Relaxed point defects in Nb2O5 (C2/m)

Each is one defect in a periodic cell, named by the atoms that it adds and removes. Nearby atoms may have rearranged, and its site needn't be the most stable one. Unless it was free, the lattice is the bulk crystal's, which may come from another functional.

One interstitial O atom (Nb18O46), loosely relaxed in HSE06:
64
Lattice="-6.5012 -5.7359 3.9744 6.5012 -5.7359 -3.9744 6.3404 -5.7359 7.9721" pbc="T T T"
O 4.593 -5.728 -2.061
Nb 4.578 -9.57 -0.266
Nb 4.589 -5.762 -0.279
O 0.014 -10.77 0.023
O 2.463 -9.546 0.049
O 0.009 -7.709 0.01
O 4.079 -7.652 -0.012
O 6.468 -5.81 0.007
O 2.425 -5.746 0.037
O 0.006 -3.899 0.007
O 4.08 -3.847 -0.02
O 0.005 -0.764 0.019
Nb 1.893 -7.67 0.293
Nb 1.89 -3.848 0.293
O 4.541 -9.548 1.94
O -1.919 -7.612 1.927
O 4.539 -5.724 1.929
O -1.923 -3.815 1.928
O 1.895 -11.472 2.058
O 8.315 -9.539 2.083
O 1.895 -7.615 2.074
O 1.891 -3.816 2.075
Nb 4.518 -13.414 3.717
Nb 10.914 -11.494 3.73
Nb 4.52 -9.589 3.721
Nb -1.924 -7.691 3.707
Nb 4.513 -5.765 3.705
O 2.353 -13.399 4.028
O 3.994 -11.486 3.969
O 8.826 -11.478 4.011
O 2.35 -9.574 4.022
O 6.396 -9.645 4.009
O 10.395 -9.543 3.967
O -4.038 -7.688 4.02
O -0.038 -7.719 3.989
O 4.006 -7.662 3.974
O 6.39 -5.811 4.012
O -2.468 -5.747 3.974
O 2.366 -5.749 4.029
O -0.039 -3.915 3.989
O 4.007 -3.84 3.977
Nb 1.844 -11.501 4.289
Nb 8.28 -9.567 4.286
Nb 1.838 -7.678 4.277
Nb -4.56 -5.76 4.263
Nb 1.837 -3.854 4.277
O 4.468 -13.348 5.921
O 4.462 -9.551 5.921
O -1.961 -7.628 5.911
O 4.473 -5.735 5.935
O 8.274 -13.343 6.064
O 1.814 -11.456 6.065
O 8.279 -9.552 6.067
O 1.818 -7.626 6.058
Nb 4.466 -13.406 7.702
Nb 4.463 -9.585 7.704
O 3.888 -7.684 7.947
O 2.276 -13.385 8.008
O 3.928 -11.479 7.961
O 2.272 -9.58 8.017
O -0.108 -7.719 7.978
Nb 1.767 -11.497 8.275
Nb 1.779 -7.687 8.259
O 1.743 -11.467 10.057

One interstitial O atom (Nb18O46, charge -2), loosely relaxed in HSE06:
64
Lattice="-6.5012 -5.7359 3.9744 6.5012 -5.7359 -3.9744 6.3404 -5.7359 7.9721" pbc="T T T"
O 4.596 -5.739 -2.001
Nb 4.501 -9.563 -0.232
Nb 4.496 -5.811 -0.219
O 2.43 -9.634 0.045
O 0 -8.884 0.042
O 3.992 -7.673 0.039
O 0.005 -6.51 0.008
O 4.056 -3.834 0.009
O -0.001 -3.65 0.016
O 0.004 -0.308 0.041
O 6.428 -5.828 0.057
O 2.433 -5.712 0.062
Nb 1.549 -7.693 0.244
Nb 1.873 -3.86 0.296
O -1.928 -7.656 1.942
O 4.53 -9.574 1.976
O 1.821 -7.653 2.032
O 4.556 -5.673 1.977
O -1.945 -3.791 1.958
O 1.88 -11.489 2.088
O 8.274 -9.582 2.081
O 1.845 -3.803 2.086
Nb -1.943 -7.681 3.737
Nb 4.513 -13.426 3.797
Nb 10.985 -11.502 3.765
Nb 4.556 -9.612 3.76
Nb 4.552 -5.775 3.759
O 4.009 -11.503 4.022
O 8.789 -11.509 4.037
O 2.335 -9.591 4.003
O 6.417 -9.628 4.012
O 10.41 -9.635 4.015
O -4.061 -7.669 4.03
O -0.062 -7.7 4.038
O 4.01 -7.672 3.96
O -2.434 -5.771 3.989
O 2.348 -5.763 4.015
O 6.424 -5.841 4.001
O -0.078 -3.88 4.01
O 3.993 -3.855 4.024
O 2.336 -13.413 4.066
Nb 1.833 -7.691 4.233
Nb 1.792 -11.507 4.272
Nb 8.356 -9.561 4.284
Nb -4.639 -5.761 4.271
Nb 1.798 -3.869 4.272
O 4.442 -9.525 5.938
O 4.506 -5.725 5.948
O 4.515 -13.412 5.998
O -2.013 -7.667 5.983
O 1.858 -7.658 6.021
O 8.282 -13.387 6.088
O 1.816 -11.44 6.055
O 8.248 -9.543 6.066
Nb 4.48 -9.598 7.73
Nb 4.796 -13.424 7.785
O 2.359 -13.411 7.997
O 3.919 -11.449 7.976
O 2.273 -9.573 8.018
O -0.093 -7.702 7.971
O 3.908 -7.668 7.972
Nb 1.848 -11.543 8.255
Nb 1.789 -7.684 8.268
O 1.764 -11.492 10.039

One interstitial O atom (Nb18O46, charge -1, atomic moments summing to 0.9 μB), relaxed in HSE06:
64
Lattice="-6.5012 -5.7359 3.9744 6.5012 -5.7359 -3.9744 6.3404 -5.7359 7.9721" pbc="T T T"
O 4.585 -5.732 -2.013
Nb 4.535 -9.575 -0.24
Nb 4.531 -5.787 -0.233
O 0.003 -8.691 0.023
O 4.003 -7.668 0.025
O 0.004 -6.669 0.018
O 6.44 -5.827 0.047
O 0.001 -3.755 0.021
O 4.058 -3.84 0.015
O 0.004 -0.169 0.037
O 2.432 -9.608 0.056
O 2.432 -5.733 0.062
Nb 1.737 -7.679 0.275
Nb 1.884 -3.856 0.305
O -1.954 -7.663 1.949
O 4.526 -9.567 1.966
O 4.547 -5.698 1.97
O -1.942 -3.805 1.952
O 1.888 -11.477 2.091
O 8.292 -9.576 2.089
O 1.883 -7.655 2.056
O 1.863 -3.822 2.089
Nb 4.537 -9.6 3.748
Nb -1.936 -7.678 3.733
Nb 4.511 -13.419 3.765
Nb 10.967 -11.496 3.754
Nb 4.532 -5.772 3.751
O 2.342 -13.409 4.049
O 4.009 -11.498 4.007
O 8.786 -11.499 4.04
O 2.336 -9.585 4.02
O 6.405 -9.599 4.014
O 10.41 -9.608 4.004
O -4.077 -7.668 4.036
O -0.051 -7.692 4.009
O 4.004 -7.67 3.979
O -2.431 -5.764 3.988
O 2.345 -5.761 4.027
O 6.41 -5.831 4.014
O -0.064 -3.859 4.009
O 3.998 -3.85 4.01
Nb 1.811 -11.505 4.282
Nb 8.319 -9.573 4.295
Nb 1.835 -7.685 4.267
Nb -4.624 -5.757 4.28
Nb 1.815 -3.861 4.283
O 4.447 -9.547 5.938
O 4.485 -5.722 5.944
O 4.451 -13.403 5.975
O -1.996 -7.665 5.956
O 1.84 -7.656 6.05
O 8.307 -13.388 6.081
O 1.82 -11.453 6.064
O 8.259 -9.555 6.075
Nb 4.467 -9.595 7.723
Nb 4.61 -13.413 7.755
O 2.343 -13.406 8.01
O 3.919 -11.469 7.973
O 2.277 -9.576 8.017
O -0.105 -7.693 8
O 3.923 -7.666 7.967
Nb 1.811 -11.52 8.268
Nb 1.782 -7.679 8.272
O 1.777 -11.482 10.05

One interstitial O atom (Nb18O46, charge +4), loosely relaxed in HSE06:
64
Lattice="-6.5012 -5.7359 3.9744 6.5012 -5.7359 -3.9744 6.3404 -5.7359 7.9721" pbc="T T T"
O 4.513 -5.82 -2.044
Nb 4.579 -9.592 -0.261
Nb 4.58 -5.717 -0.268
Nb 1.822 -7.629 -0.2
O 2.395 -9.529 -0.07
O 4.062 -7.667 -0.055
O 4.03 -3.815 -0.039
O 2.39 -5.773 0.101
O 6.386 -9.549 0.18
O 0.012 -7.669 0.161
Nb 1.922 -3.816 0.3
O -1.974 -7.567 1.92
O -1.88 -3.78 1.923
O 1.933 -11.366 2.048
O 4.048 -9.322 2.003
O 3.647 -8.056 2.044
O 2.336 -7.958 2.01
O 4.514 -5.727 1.958
O 8.374 -9.58 2.058
O 1.78 -3.797 2.064
Nb 4.473 -13.377 3.686
Nb 10.962 -11.5 3.711
Nb -1.966 -7.635 3.681
Nb 4.56 -5.639 3.738
O -0.014 -7.655 3.807
O 4.038 -11.43 3.935
O 6.398 -9.591 3.857
O 4.035 -7.635 3.941
O 2.321 -5.747 3.929
O 2.355 -13.358 3.992
O 8.791 -11.504 4.011
O -0.055 -11.427 3.976
O 10.45 -9.582 3.973
O -4.09 -7.629 4.023
O -2.413 -5.7 4.046
O 3.975 -3.794 3.986
O 2.367 -9.495 4.104
Nb 1.805 -11.441 4.25
Nb 4.582 -9.614 4.188
Nb 1.776 -7.604 4.247
Nb -4.645 -5.719 4.249
Nb 8.319 -9.581 4.268
Nb 1.817 -3.809 4.271
O 4.574 -13.333 5.925
O -1.878 -7.635 5.896
O 4.385 -5.865 5.896
O 8.244 -13.317 5.974
O 1.889 -11.441 6.025
O 8.203 -9.575 6.035
O 4.497 -9.434 5.974
O 1.782 -7.581 6.037
Nb 4.437 -13.401 7.687
O 3.972 -11.436 7.916
Nb 4.517 -9.574 7.932
O 6.354 -9.617 7.948
O 3.954 -7.683 7.94
O 2.33 -13.392 7.963
O -0.085 -11.417 7.999
O 2.284 -9.535 8.007
O -0.114 -7.704 7.97
Nb 1.725 -7.672 8.005
O 6.332 -5.729 7.953
Nb 1.789 -11.48 8.242
O 1.888 -11.461 10.016

One interstitial Nb atom (Nb19O45, charge +3), loosely relaxed in r2SCAN:
64
Lattice="-6.5012 -5.7359 3.9744 6.5012 -5.7359 -3.9744 6.3404 -5.7359 7.9721" pbc="T T T"
O 4.904 -5.808 -2.086
Nb 4.618 -9.46 -0.316
O 2.498 -9.573 -0.154
O 4.012 -7.612 -0.074
Nb 4.556 -5.603 -0.091
O -0.004 -10.752 0.068
O 6.462 -9.324 0.133
Nb 1.845 -7.657 0.2
O 3.92 -3.781 0.161
O 2.407 -5.77 0.263
Nb 1.814 -3.782 0.317
O 4.456 -9.763 1.866
O 1.325 -8.393 1.872
O 4.783 -5.873 1.882
O -1.79 -3.874 1.874
O 1.548 -11.351 1.999
Nb -0.23 -10.014 2.059
O 8.406 -9.672 2.097
O -1.422 -8.42 2.107
O 1.73 -3.885 2.1
Nb 4.544 -13.372 3.738
Nb 10.956 -11.446 3.702
Nb 4.533 -9.54 3.653
O -2.479 -5.77 3.711
Nb 4.547 -5.71 3.713
O 3.983 -7.649 3.833
O 2.328 -13.373 3.939
O 3.96 -11.495 3.911
O 10.411 -9.536 3.896
Nb -1.888 -7.612 3.889
O 2.384 -5.755 3.931
O 4.004 -3.816 3.885
O 6.41 -13.279 3.977
O 8.873 -11.485 4.046
O 0.024 -10.818 3.965
O 6.407 -9.444 3.98
O -0.01 -7.347 4.05
O 2.408 -9.553 4.064
O -4.104 -7.604 4.058
Nb -4.588 -5.673 4.084
Nb 1.892 -11.47 4.289
Nb 8.278 -9.543 4.31
Nb 1.866 -7.64 4.303
Nb 1.825 -3.813 4.28
O 4.397 -13.386 5.841
O -1.91 -7.666 5.849
O 4.414 -9.709 5.868
O 4.623 -5.869 5.877
O 8.197 -13.429 6.106
O 1.759 -11.609 6.071
O 8.348 -9.759 6.098
O 1.872 -7.671 6.082
Nb 4.449 -13.348 7.632
Nb 4.461 -9.546 7.659
O 6.327 -9.295 7.841
O 6.298 -13.065 7.86
O -0.087 -11.251 7.929
O 3.942 -7.647 7.937
O 3.913 -11.492 8.046
O 2.321 -13.379 8.125
O 2.292 -9.568 8.061
Nb 1.749 -11.456 8.262
Nb 1.801 -7.635 8.264
O 1.446 -11.634 10.077

One interstitial Nb atom (Nb19O45, charge +1), loosely relaxed in r2SCAN:
64
Lattice="-6.5012 -5.7359 3.9744 6.5012 -5.7359 -3.9744 6.3404 -5.7359 7.9721" pbc="T T T"
O 4.561 -5.66 -2.105
Nb 4.615 -9.631 -0.303
Nb 4.621 -5.653 -0.304
Nb 1.865 -7.647 -0.098
O 4.153 -7.634 -0.08
O 2.436 -9.514 0.022
O 2.456 -5.742 0.039
O 0.014 -3.846 0.044
O 4.058 -3.801 -0.013
O 0.014 -0.097 0.033
Nb 1.901 -3.827 0.288
O 4.597 -9.426 1.899
O -1.995 -7.577 1.885
O 4.632 -5.755 1.89
O -1.953 -3.81 1.878
O 1.843 -7.544 2.029
O 1.922 -11.323 2.063
O 8.338 -9.538 2.08
Nb 3.833 -7.583 2.052
O 1.931 -3.843 2.076
Nb 4.506 -13.382 3.691
Nb -1.936 -7.646 3.685
Nb 10.984 -11.472 3.776
O -0.018 -11.49 3.909
O 3.984 -11.454 3.918
Nb 4.576 -9.586 3.934
O -0.09 -7.727 3.941
Nb 4.572 -5.694 3.934
O -0.027 -3.916 3.931
O 3.993 -3.799 3.925
O 2.3 -13.371 3.968
O 8.824 -11.467 3.985
O 2.353 -9.518 4.032
O 6.438 -9.517 3.961
O 10.453 -9.539 3.992
O -4.14 -7.638 3.989
O 6.433 -5.928 3.982
O -2.449 -5.725 3.962
O 2.381 -5.732 4.021
Nb 1.799 -7.645 4.169
O 4.039 -7.648 4.228
Nb 1.857 -11.472 4.257
Nb 8.333 -9.569 4.281
Nb -4.607 -5.739 4.252
Nb 1.853 -3.827 4.262
O 4.367 -13.294 5.87
O 4.546 -9.711 5.921
O -2.021 -7.568 5.863
O 4.537 -5.553 5.926
O 8.255 -13.251 5.961
O 1.697 -7.503 6.042
O 1.814 -11.386 6.053
O 8.276 -9.595 6.076
Nb 4.449 -13.38 7.674
Nb 4.489 -9.566 7.751
O 3.982 -7.651 7.82
O 6.312 -13.46 7.928
O 2.274 -13.378 7.999
O 3.938 -11.461 7.983
O 2.296 -9.535 7.953
O -0.148 -7.758 7.982
Nb 1.757 -7.66 8.006
Nb 1.813 -11.484 8.251
O 1.767 -11.327 10.044

One interstitial Nb atom (Nb19O45, charge +2, atomic moments summing to 0.9 μB), loosely relaxed in r2SCAN:
64
Lattice="-6.5012 -5.7359 3.9744 6.5012 -5.7359 -3.9744 6.3404 -5.7359 7.9721" pbc="T T T"
O 4.907 -5.795 -2.082
Nb 4.614 -9.455 -0.313
O 2.509 -9.571 -0.145
O 4.056 -7.609 -0.08
Nb 4.573 -5.594 -0.099
O 0.002 -10.727 0.06
O 6.463 -9.387 0.138
Nb 1.841 -7.645 0.147
O 2.417 -5.768 0.248
O 3.92 -3.788 0.16
Nb 1.825 -3.782 0.312
O 4.46 -9.749 1.874
O 1.31 -8.407 1.852
O 4.79 -5.877 1.885
O -1.779 -3.882 1.875
O 1.538 -11.371 2.003
Nb -0.225 -9.96 2.055
O 8.411 -9.679 2.096
O -1.437 -8.408 2.088
O 1.731 -3.894 2.097
Nb 10.968 -11.446 3.714
Nb 4.525 -9.546 3.665
O -2.494 -5.759 3.734
Nb 4.549 -5.716 3.715
Nb 4.532 -13.375 3.765
O 4.012 -7.655 3.85
O 2.281 -13.382 3.939
O 3.934 -11.495 3.917
O 10.407 -9.54 3.898
Nb -1.893 -7.597 3.92
O 2.394 -5.764 3.92
O 3.996 -3.828 3.889
O 6.413 -13.272 3.992
O 8.883 -11.487 4.04
O 0.032 -10.755 3.964
O 6.406 -9.484 3.992
O 0.01 -7.347 4.045
O 2.411 -9.552 4.05
O -4.143 -7.606 4.052
Nb -4.591 -5.67 4.094
Nb 1.88 -11.476 4.279
Nb 8.281 -9.549 4.304
Nb 1.855 -7.644 4.286
Nb 1.829 -3.825 4.276
O 4.388 -13.387 5.857
O 4.407 -9.717 5.876
O -1.92 -7.666 5.854
O 4.631 -5.862 5.886
O 8.217 -13.434 6.109
O 1.744 -11.605 6.066
O 8.363 -9.756 6.093
O 1.88 -7.68 6.083
Nb 4.446 -13.347 7.655
Nb 4.459 -9.544 7.668
O 6.333 -9.346 7.832
O 6.289 -13.047 7.857
O -0.088 -11.217 7.934
O 3.984 -7.647 7.944
O 2.291 -13.382 8.11
O 3.902 -11.492 8.059
O 2.299 -9.568 8.061
Nb 1.788 -7.633 8.225
Nb 1.747 -11.453 8.258
O 1.456 -11.625 10.074

One interstitial Nb atom (Nb19O45, charge +5), loosely relaxed in HSE06:
64
Lattice="-6.5012 -5.7359 3.9744 6.5012 -5.7359 -3.9744 6.3404 -5.7359 7.9721" pbc="T T T"
O 4.901 -5.507 -1.934
Nb 4.644 -9.502 -0.278
Nb 1.869 -7.688 -0.288
O 4.049 -7.604 -0.127
O 2.479 -9.539 -0.047
O -0.01 -7.918 0.025
Nb 4.493 -5.675 -0.043
O -0.03 -10.826 0.086
O 6.474 -9.312 0.075
O 2.386 -5.83 0.153
O 3.925 -3.86 0.173
Nb 1.822 -3.825 0.3
O 1.551 -11.246 1.921
Nb -0.023 -9.921 1.903
O 4.515 -9.769 1.903
O 4.885 -5.822 1.859
O -1.852 -3.918 1.931
O 8.407 -9.664 2.051
O 1.793 -3.932 2.064
O -1.376 -8.462 2.258
O 1.262 -8.489 2.302
Nb 4.494 -13.402 3.723
Nb 10.921 -11.487 3.655
Nb 4.538 -9.569 3.674
Nb 4.544 -5.757 3.687
O 0 -10.695 3.815
O 3.942 -7.653 3.758
O -2.491 -5.784 3.789
O 2.341 -13.377 3.943
O 3.935 -11.529 3.893
O 8.843 -11.527 3.927
O 10.407 -9.578 3.943
Nb -1.851 -7.638 3.922
O 2.386 -5.793 3.883
O 4.016 -3.871 3.91
O 6.389 -13.297 3.983
O 6.408 -9.429 3.988
Nb 1.79 -7.648 4.027
Nb -4.526 -5.749 3.994
O 6.404 -5.746 4.011
O -4.101 -7.628 4.052
O -0.058 -7.111 4.107
O 2.485 -9.595 4.179
Nb 1.866 -11.432 4.272
Nb 8.26 -9.577 4.291
Nb 1.832 -3.819 4.255
O 4.461 -13.4 5.862
O 8.221 -13.356 5.921
O 4.488 -9.74 5.919
O -1.88 -7.793 5.877
O 1.753 -7.799 5.94
O 4.562 -5.826 5.87
O 1.691 -11.586 6.039
O 8.321 -9.783 6.057
Nb 4.436 -13.417 7.62
Nb 4.477 -9.588 7.686
Nb 1.75 -7.669 7.81
O 6.332 -9.348 7.915
O 3.958 -7.652 7.917
O 3.966 -11.547 8.027
O 2.282 -9.599 8
O 2.343 -13.395 8.111
Nb 1.76 -11.49 8.196
O 1.521 -11.511 10.058

One interstitial Nb atom (Nb19O45, charge +4, atomic moments summing to 0.9 μB), relaxed in HSE06:
64
Lattice="-6.5012 -5.7359 3.9744 6.5012 -5.7359 -3.9744 6.3404 -5.7359 7.9721" pbc="T T T"
O 4.85 -5.592 -1.946
Nb 4.632 -9.512 -0.308
O 2.508 -9.593 -0.153
O 4.003 -7.62 -0.068
Nb 4.489 -5.701 -0.062
O -0.026 -10.879 0.107
O 6.462 -9.353 0.115
Nb 1.806 -7.668 0.127
O 2.382 -5.798 0.223
O 3.944 -3.858 0.158
Nb 1.821 -3.775 0.312
O 1.32 -8.42 1.815
O 4.462 -9.699 1.898
O 4.802 -5.871 1.888
O -1.792 -3.871 1.902
O 1.606 -11.334 1.953
Nb -0.017 -9.99 1.989
O 8.399 -9.643 2.078
O 1.741 -3.872 2.076
O -1.373 -8.416 2.163
Nb 4.523 -13.361 3.692
Nb 10.916 -11.447 3.686
Nb 4.528 -9.531 3.668
Nb 4.543 -5.701 3.706
Nb -1.856 -7.671 3.846
O -2.432 -5.797 3.754
O 3.942 -11.481 3.916
O -0.021 -10.878 3.872
O 10.405 -9.531 3.914
O 3.991 -7.621 3.866
O 4.003 -3.818 3.879
O 2.333 -13.354 3.955
O 6.397 -13.286 3.99
O 6.396 -9.476 3.988
O -4.05 -7.621 4.046
Nb -4.537 -5.7 4.038
O 2.393 -5.743 3.951
O 8.851 -11.481 4.061
O 2.386 -9.531 4.062
O 0.015 -7.407 4.108
Nb 1.877 -11.447 4.29
Nb 8.265 -9.531 4.308
Nb 1.832 -3.8 4.281
Nb 1.881 -7.616 4.362
O 4.392 -13.39 5.831
O 4.39 -9.64 5.898
O -1.894 -7.715 5.853
O 4.569 -5.816 5.899
O 8.188 -13.451 6.099
O 1.721 -11.555 6.052
O 8.329 -9.7 6.078
O 1.899 -7.653 6.122
Nb 4.41 -13.352 7.59
Nb 4.46 -9.536 7.67
O 6.277 -13.139 7.843
O 6.331 -9.355 7.859
O 3.897 -11.478 7.999
O -0.105 -11.252 7.964
O 3.96 -7.618 7.996
O 2.3 -13.357 8.084
O 2.287 -9.553 8.071
Nb 1.748 -11.437 8.243
Nb 1.766 -7.625 8.257
O 1.493 -11.609 10.062

One interstitial Nb atom (Nb19O45, charge +3), loosely relaxed in HSE06:
64
Lattice="-6.5012 -5.7359 3.9744 6.5012 -5.7359 -3.9744 6.3404 -5.7359 7.9721" pbc="T T T"
O 4.756 -5.823 -2.086
Nb 4.599 -9.451 -0.307
O 2.481 -9.543 -0.068
O 4.017 -7.606 -0.054
Nb 4.518 -5.585 -0.095
O -0.07 -10.963 0.104
O 6.458 -9.494 0.103
O 2.352 -5.741 0.186
O 3.924 -3.756 0.167
Nb 1.877 -7.645 0.273
Nb 1.814 -3.776 0.313
O 4.48 -9.696 1.899
O 4.7 -5.825 1.89
O -1.841 -3.806 1.897
O 1.537 -11.217 1.967
O 1.549 -8.047 2.024
Nb -0.348 -10.173 2.072
O 8.443 -9.522 2.075
O 1.792 -3.772 2.081
O -1.315 -8.481 2.196
Nb 10.902 -11.48 3.647
Nb 4.546 -13.376 3.72
Nb 4.526 -9.534 3.67
O -2.49 -5.765 3.726
Nb 4.55 -5.711 3.697
O 2.318 -13.352 3.939
O 3.971 -11.489 3.903
O 0.002 -10.964 3.936
O 10.439 -9.545 3.915
Nb -1.849 -7.593 3.903
O 3.993 -7.633 3.871
O 6.427 -5.767 3.93
O 2.403 -5.716 3.946
O 4.043 -3.807 3.908
O 8.831 -11.476 3.981
O 6.409 -9.521 4.001
O -4.145 -7.569 4.031
O 2.411 -9.548 4.055
O -0.038 -7.264 4.122
Nb -4.589 -5.683 4.085
Nb 1.872 -7.614 4.244
Nb 1.918 -11.456 4.299
Nb 8.274 -9.555 4.296
Nb 1.823 -3.805 4.273
O 4.405 -13.33 5.836
O 4.417 -9.707 5.89
O -1.97 -7.649 5.851
O 4.601 -5.826 5.857
O 8.235 -13.385 6.043
O 1.855 -7.697 6.012
O 1.808 -11.538 6.061
O 8.385 -9.652 6.069
Nb 4.463 -13.383 7.601
Nb 4.443 -9.582 7.661
O 6.326 -13.363 7.866
O 6.317 -9.428 7.875
O 3.934 -7.659 7.891
O -0.103 -7.623 7.921
O 2.289 -9.594 8.03
O 2.349 -13.372 8.134
O 3.961 -11.521 8.066
Nb 1.798 -7.657 8.243
Nb 1.761 -11.481 8.265
O 1.471 -11.46 10.071

One interstitial Nb atom (Nb19O45, charge +2, atomic moments summing to 0.9 μB), loosely relaxed in HSE06:
64
Lattice="-6.5012 -5.7359 3.9744 6.5012 -5.7359 -3.9744 6.3404 -5.7359 7.9721" pbc="T T T"
O 4.809 -5.765 -2.08
Nb 4.595 -9.441 -0.312
O 2.496 -9.56 -0.151
O 4.044 -7.597 -0.084
Nb 4.546 -5.558 -0.117
O -0.04 -10.865 0.105
O 6.459 -9.481 0.107
Nb 1.863 -7.639 0.193
O 2.382 -5.741 0.209
O 3.909 -3.759 0.153
Nb 1.816 -3.778 0.316
O 4.475 -9.679 1.893
O 1.428 -8.278 1.859
O 4.695 -5.828 1.894
O -1.809 -3.864 1.895
O 1.583 -11.26 1.993
Nb -0.295 -10.043 2.086
O 8.401 -9.602 2.076
O -1.35 -8.452 2.09
O 1.761 -3.825 2.087
Nb 4.532 -13.372 3.735
Nb 10.929 -11.462 3.684
Nb 4.534 -9.529 3.669
Nb 4.541 -5.711 3.698
O -2.493 -5.75 3.78
O 2.3 -13.36 3.944
O 3.966 -11.484 3.907
O 10.413 -9.544 3.883
Nb -1.895 -7.582 3.917
O 4.024 -7.638 3.872
O 2.383 -5.745 3.94
O 4.009 -3.817 3.905
O 6.413 -13.364 3.982
O 8.855 -11.48 4.031
O 0.02 -10.903 3.953
O 6.411 -9.521 3.995
O 2.421 -9.543 4.06
O -4.195 -7.572 4.054
O 0.037 -7.482 4.081
Nb -4.591 -5.669 4.119
Nb 1.911 -11.458 4.288
Nb 8.284 -9.55 4.3
Nb 1.868 -7.636 4.311
Nb 1.824 -3.818 4.272
O 4.387 -13.361 5.855
O 4.417 -9.689 5.893
O -1.931 -7.637 5.878
O 4.605 -5.837 5.887
O 8.232 -13.428 6.065
O 1.787 -11.549 6.051
O 8.363 -9.672 6.076
O 1.909 -7.66 6.089
Nb 4.461 -13.364 7.627
Nb 4.445 -9.561 7.669
O 6.309 -13.151 7.814
O -0.086 -11.398 7.905
O 6.319 -9.439 7.864
O 3.974 -7.651 7.942
O 2.294 -9.581 8.042
O 2.318 -13.378 8.11
O 3.923 -11.507 8.05
Nb 1.784 -7.649 8.238
Nb 1.757 -11.471 8.268
O 1.481 -11.536 10.059

One interstitial Nb atom (Nb19O45, charge +1), loosely relaxed in HSE06:
64
Lattice="-6.5012 -5.7359 3.9744 6.5012 -5.7359 -3.9744 6.3404 -5.7359 7.9721" pbc="T T T"
O 4.574 -5.671 -2.096
Nb 4.618 -9.626 -0.304
Nb 4.622 -5.652 -0.309
Nb 1.876 -7.644 -0.074
O 4.149 -7.63 -0.066
O 2.441 -9.513 0.015
O 2.459 -5.737 0.031
O 0.011 -3.842 0.035
O 4.054 -3.801 -0.026
O 0.01 -0.084 0.026
Nb 1.898 -3.823 0.279
O 4.59 -9.421 1.908
O -1.969 -7.585 1.908
O 4.616 -5.772 1.891
O -1.937 -3.803 1.889
O 1.908 -11.34 2.04
O 1.829 -7.555 2.032
O 8.322 -9.531 2.061
Nb 3.825 -7.589 2.067
O 1.913 -3.837 2.052
Nb 4.505 -13.382 3.699
Nb -1.928 -7.642 3.693
Nb 10.983 -11.469 3.761
O -0.02 -11.477 3.909
O 3.982 -11.452 3.922
Nb 4.571 -9.577 3.924
Nb 4.565 -5.705 3.916
O -0.027 -3.908 3.929
O 3.984 -3.801 3.924
O 2.311 -13.367 3.977
O 8.828 -11.467 3.989
O 2.359 -9.52 4.032
O 6.43 -9.515 3.963
O 10.448 -9.541 3.989
O -0.09 -7.727 3.962
O -4.129 -7.635 3.996
O 6.427 -5.918 3.974
O -2.451 -5.722 3.952
O 2.379 -5.729 4.03
O 4.038 -7.651 4.239
Nb 1.807 -7.642 4.167
Nb -4.61 -5.736 4.244
Nb 1.857 -11.467 4.253
Nb 8.329 -9.566 4.273
Nb 1.857 -3.823 4.258
O 4.388 -13.303 5.897
O 4.553 -9.707 5.929
O -2.005 -7.578 5.888
O 4.547 -5.559 5.932
O 8.251 -13.269 5.967
O 1.804 -11.398 6.031
O 1.702 -7.525 6.046
O 8.259 -9.585 6.051
Nb 4.458 -13.379 7.684
Nb 4.487 -9.565 7.741
O 3.979 -7.649 7.822
O 6.319 -13.453 7.932
O 2.287 -13.376 8.007
O 3.934 -11.457 7.981
O 2.301 -9.533 7.956
O -0.146 -7.756 7.987
Nb 1.755 -7.659 8.019
Nb 1.808 -11.483 8.243
O 1.751 -11.341 10.019

One Nb vacancy (Nb17O45, charge -3), loosely relaxed in r2SCAN:
62
Lattice="-6.5012 -5.7359 3.9744 6.5012 -5.7359 -3.9744 6.3404 -5.7359 7.9721" pbc="T T T"
O 4.832 -5.734 -2.165
Nb 4.594 -5.735 -0.343
Nb 4.414 -9.617 -0.226
O 2.477 -9.514 0.006
O 0.041 -7.608 0.009
O 4.104 -7.594 -0.025
O 2.394 -5.735 -0.037
O 0.041 -3.862 0.011
O 4.103 -3.877 -0.027
O 6.411 -9.246 0.059
Nb 1.957 -7.684 0.29
O 6.377 -5.734 0.271
Nb 1.957 -3.786 0.289
O -1.899 -7.622 1.944
O 4.24 -5.735 1.888
O -1.904 -3.846 1.944
O 4.547 -9.478 1.978
O 1.594 -11.475 2.126
O 8.361 -9.543 2.11
O 1.948 -7.655 2.105
O 1.948 -3.815 2.104
Nb 11.2 -11.471 3.59
Nb -2.086 -7.589 3.748
Nb 4.379 -5.737 3.666
Nb 4.508 -13.402 3.773
Nb 4.509 -9.543 3.773
O 6.236 -5.737 3.838
Nb 1.768 -11.473 3.853
O 4 -11.472 3.908
O 8.897 -11.471 4.02
O 10.573 -9.562 3.953
O -0.089 -7.963 4.035
O -4.023 -7.692 3.978
O 3.984 -7.653 4.044
O 2.135 -5.736 4.001
O 3.983 -3.819 4.043
O 2.371 -13.374 4.065
O 6.424 -13.351 4.054
O 2.371 -9.57 4.063
O 6.425 -9.592 4.052
O -1.838 -5.735 4.086
Nb 8.326 -9.593 4.255
Nb 1.712 -7.686 4.264
Nb 1.711 -3.788 4.264
O 4.132 -5.734 5.875
O 4.484 -13.286 5.955
O 4.483 -9.655 5.955
O -1.953 -7.729 5.953
O 8.369 -13.334 6.056
O 8.364 -9.608 6.056
O 1.862 -7.663 6.085
O 1.786 -11.472 6.184
Nb 4.502 -13.365 7.765
Nb 4.502 -9.577 7.765
O 4.074 -7.644 7.928
Nb 1.689 -11.471 7.983
O 2.303 -13.383 8.1
O 3.91 -11.471 8.066
O 2.302 -9.559 8.099
Nb 1.823 -7.614 8.23
O 1.064 -11.472 10.036
O 0.058 -11.472 11.037
